Relaxed structures from a DFT study of these cases:
- Co (P63/mmc)
- pseudomorphic Co on Ru(0001)

They can include metastable forms and reference structures, such as a clean host or a free molecule. Learned potentials proposed many of the starting structures, and made any amorphous part.

Whole layers (CoRu8, net moment 2.1 μB), relaxed in r2SCAN+rVV10 with the first 2 atoms held:
9
Lattice="2.6966 0 0 1.3483 2.3353 0 0 0 36.9" pbc="T T F"
Ru 0 0 2
Ru 2.697 1.557 4.127
Ru 0 0 6.243
Ru 2.697 1.558 8.385
Ru 2.697 0.001 10.507
Ru 2.697 1.56 12.635
Ru 2.697 0.002 14.773
Ru 2.697 1.552 16.872
Co 2.697 0.013 18.859

Whole layers (CoRu8, net moment 2.1 μB), relaxed in r2SCAN+rVV10 with the first 2 atoms held:
9
Lattice="2.6966 0 0 1.3483 2.3353 0 0 0 36.9" pbc="T T F"
Ru 0 0 2
Ru 2.697 1.557 4.127
Ru 1.348 2.335 6.241
Ru 2.697 1.556 8.38
Ru 1.348 2.335 10.509
Ru 2.697 1.558 12.639
Ru 2.697 0.004 14.753
Ru 2.697 1.566 16.88
Co 1.348 0.762 18.903

Whole layers (CoRu8, net moment 1.8 μB), relaxed in PBEsol with the first 2 atoms held:
9
Lattice="2.6911 0 0 1.3456 2.3306 0 0 0 36.8247" pbc="T T F"
Ru 0 0 1.996
Ru 2.691 1.554 4.118
Ru 0 0 6.23
Ru 2.691 1.554 8.369
Ru 1.346 2.33 10.488
Ru 2.691 1.553 12.612
Ru 1.346 2.33 14.746
Ru 2.691 1.553 16.849
Co 0 0 18.791

Whole layers (CoRu8, net moment 1.8 μB), relaxed in rev-vdW-DF2 with the first 2 atoms held:
9
Lattice="2.7103 0 0 1.3552 2.3472 0 0 0 37.0874" pbc="T T F"
Ru 0 0 2.01
Ru 2.71 1.565 4.148
Ru 0 0 6.275
Ru 2.71 1.565 8.429
Ru 2.71 0.001 10.563
Ru 2.71 1.566 12.703
Ru 2.71 0.002 14.852
Ru 2.71 1.567 16.968
Co 2.71 0.002 18.931

Whole layers (CoRu8, net moment 1.9 μB), relaxed in RPBE with the first 2 atoms held:
9
Lattice="2.7344 0 0 1.3672 2.3681 0 0 0 37.4173" pbc="T T F"
Ru 0 0 2.028
Ru 2.734 1.579 4.184
Ru 0 0 6.329
Ru 2.734 1.578 8.501
Ru 1.367 2.367 10.652
Ru 2.734 1.578 12.81
Ru 1.367 2.367 14.977
Ru 2.734 1.579 17.109
Co 1.367 2.368 19.104

Whole layers (Co2Ru8, net moment 4 μB), relaxed in r2SCAN+rVV10 with the first 2 atoms held:
10
Lattice="2.6966 0 0 1.3483 2.3353 0 0 0 36.9" pbc="T T F"
Ru 0 0 2
Ru 2.697 1.557 4.127
Ru 0 0 6.244
Ru 2.697 1.558 8.384
Ru 2.697 0.001 10.508
Ru 2.697 1.558 12.639
Ru 2.697 0.001 14.772
Ru 2.697 1.558 16.863
Co 2.697 0.004 18.94
Co 1.348 0.779 20.715

Whole layers (Co2Ru8, net moment 3.7 μB), relaxed in r2SCAN+rVV10 with the first 2 atoms held:
10
Lattice="2.6966 0 0 1.3483 2.3353 0 0 0 36.9" pbc="T T F"
Ru 0 0 2
Ru 2.697 1.557 4.127
Ru 0 0 6.245
Ru 2.697 1.557 8.384
Ru 1.348 2.335 10.51
Ru 2.697 1.556 12.643
Ru 1.348 2.334 14.773
Ru 2.697 1.555 16.869
Co 1.348 2.334 18.937
Co 2.697 1.553 20.717

Whole layers (Co2Ru8, net moment 3.3 μB), relaxed in PBEsol with the first 2 atoms held:
10
Lattice="2.6911 0 0 1.3456 2.3306 0 0 0 36.8247" pbc="T T F"
Ru 0 0 1.996
Ru 2.691 1.554 4.118
Ru 1.346 2.33 6.231
Ru 2.691 1.552 8.366
Ru 1.345 2.328 10.489
Ru 2.691 1.551 12.615
Ru 1.345 2.327 14.741
Ru 2.691 1.55 16.842
Co 1.345 2.327 18.864
Co 2.691 1.55 20.652

Whole layers (Co2Ru8, net moment 3.3 μB), relaxed in rev-vdW-DF2 with the first 2 atoms held:
10
Lattice="2.7103 0 0 1.3552 2.3472 0 0 0 37.0874" pbc="T T F"
Ru 0 0 2.01
Ru 2.71 1.565 4.148
Ru 0 0 6.276
Ru 2.71 1.565 8.426
Ru 0 0 10.564
Ru 2.71 1.564 12.707
Ru 1.355 2.346 14.846
Ru 2.71 1.564 16.962
Co 1.355 2.346 19.005
Co 2.71 1.564 20.814

Whole layers (Co2Ru8, net moment 3.5 μB), relaxed in RPBE with the first 2 atoms held:
10
Lattice="2.7344 0 0 1.3672 2.3681 0 0 0 37.4173" pbc="T T F"
Ru 0 0 2.028
Ru 2.734 1.579 4.184
Ru 0 0 6.331
Ru 2.734 1.579 8.499
Ru 0 0 10.655
Ru 2.734 1.579 12.817
Ru 0 0 14.975
Ru 2.734 1.579 17.102
Co 0 0 19.191
Co 2.734 1.578 21.036

Whole layers (Co3Ru8, net moment 5.7 μB), relaxed in r2SCAN+rVV10 with the first 2 atoms held:
11
Lattice="2.6966 0 0 1.3483 2.3353 0 0 0 36.9" pbc="T T F"
Ru 0 0 2
Ru 2.697 1.557 4.127
Ru 1.348 2.335 6.245
Ru 2.697 1.554 8.386
Ru 1.348 2.332 10.512
Ru 2.697 1.553 12.645
Ru 1.348 2.333 14.776
Ru 2.697 1.558 16.868
Co 2.697 0.014 18.922
Co 2.697 1.536 20.79
Co 2.697 0.023 22.588

Whole layers (Co3Ru8, net moment 5.8 μB), relaxed in r2SCAN+rVV10 with the first 2 atoms held:
11
Lattice="2.6966 0 0 1.3483 2.3353 0 0 0 36.9" pbc="T T F"
Ru 0 0 2
Ru 2.697 1.557 4.127
Ru 2.697 0.001 6.243
Ru 2.697 1.558 8.383
Ru 2.697 0.001 10.509
Ru 2.697 1.557 12.638
Ru 0 0 14.767
Ru 2.697 1.559 16.867
Co 2.697 0.017 18.909
Co 2.697 1.483 20.789
Co 1.348 0.778 22.576

Whole layers (Co3Ru8, net moment 5.1 μB), relaxed in PBEsol with the first 2 atoms held:
11
Lattice="2.6911 0 0 1.3456 2.3306 0 0 0 36.8247" pbc="T T F"
Ru 0 0 1.996
Ru 2.691 1.554 4.118
Ru 0 0 6.232
Ru 2.691 1.554 8.369
Ru 1.346 2.33 10.492
Ru 2.691 1.553 12.616
Ru 1.346 2.33 14.747
Ru 2.691 1.553 16.849
Co 1.346 2.33 18.845
Co 2.691 1.554 20.749
Co 1.346 0.776 22.546

Whole layers (Co3Ru8, net moment 5.1 μB), relaxed in rev-vdW-DF2 with the first 2 atoms held:
11
Lattice="2.7103 0 0 1.3552 2.3472 0 0 0 37.0874" pbc="T T F"
Ru 0 0 2.01
Ru 2.71 1.565 4.148
Ru 0 0 6.277
Ru 2.71 1.566 8.429
Ru 2.71 0.001 10.566
Ru 2.71 1.566 12.706
Ru 2.71 0.002 14.851
Ru 2.71 1.566 16.967
Co 0 0 18.983
Co 2.71 1.567 20.905
Co 1.355 0.784 22.721

Whole layers (Co3Ru8, net moment 5.3 μB), relaxed in RPBE with the first 2 atoms held:
11
Lattice="2.7344 0 0 1.3672 2.3681 0 0 0 37.4173" pbc="T T F"
Ru 0 0 2.028
Ru 2.734 1.579 4.184
Ru 1.367 2.366 6.328
Ru 2.734 1.575 8.497
Ru 1.367 2.363 10.651
Ru 2.734 1.572 12.808
Ru 1.367 2.36 14.969
Ru 2.734 1.57 17.099
Co 1.367 2.359 19.156
Co 2.734 1.568 21.123
Co 1.367 0.779 22.973

Whole layers (CoRu8, net moment 2.3 μB), relaxed in r2SCAN+rVV10 with the first 2 atoms held:
9
Lattice="2.6966 0 0 1.3483 2.3353 0 0 0 36.9" pbc="T T F"
Ru 0 0 2
Ru 2.697 1.557 4.127
Ru 0 0 6.24
Ru 2.697 1.557 8.38
Ru 1.348 2.335 10.514
Ru 2.697 1.556 12.632
Ru 1.348 2.335 14.736
Co 2.697 1.556 16.787
Ru 1.348 2.335 18.729

Whole layers (CoRu8, net moment 2.9 μB), relaxed in r2SCAN+rVV10 with the first 2 atoms held:
9
Lattice="2.6966 0 0 1.3483 2.3353 0 0 0 36.9" pbc="T T F"
Ru 0 0 2
Ru 2.697 1.557 4.127
Ru 0 0 6.243
Ru 2.697 1.557 8.375
Ru 0 0 10.516
Ru 2.697 1.557 12.642
Ru 0 0 14.726
Co 2.697 1.557 16.811
Ru 1.348 0.779 18.794

Whole layers (CoRu8, net moment 1.6 μB), relaxed in PBEsol with the first 2 atoms held:
9
Lattice="2.6911 0 0 1.3456 2.3306 0 0 0 36.8247" pbc="T T F"
Ru 0 0 1.996
Ru 2.691 1.554 4.118
Ru 0 0 6.229
Ru 2.691 1.554 8.367
Ru 0 0 10.494
Ru 2.691 1.554 12.614
Ru 0 0 14.723
Co 2.691 1.554 16.736
Ru 0 0 18.658

Whole layers (CoRu8, net moment 1.7 μB), relaxed in rev-vdW-DF2 with the first 2 atoms held:
9
Lattice="2.7103 0 0 1.3552 2.3472 0 0 0 37.0874" pbc="T T F"
Ru 0 0 2.01
Ru 2.71 1.565 4.148
Ru 0 0 6.273
Ru 2.71 1.565 8.426
Ru 2.71 0.001 10.568
Ru 2.71 1.566 12.702
Ru 2.71 0.001 14.825
Co 2.71 1.566 16.855
Ru 2.71 0.001 18.796

Whole layers (CoRu8, net moment 2 μB), relaxed in RPBE with the first 2 atoms held:
9
Lattice="2.7344 0 0 1.3672 2.3681 0 0 0 37.4173" pbc="T T F"
Ru 0 0 2.028
Ru 2.734 1.579 4.184
Ru 0 0 6.326
Ru 2.734 1.579 8.496
Ru 0 0 10.658
Ru 2.734 1.579 12.807
Ru 0 0 14.942
Co 2.734 1.579 17.019
Ru 0 0 18.988
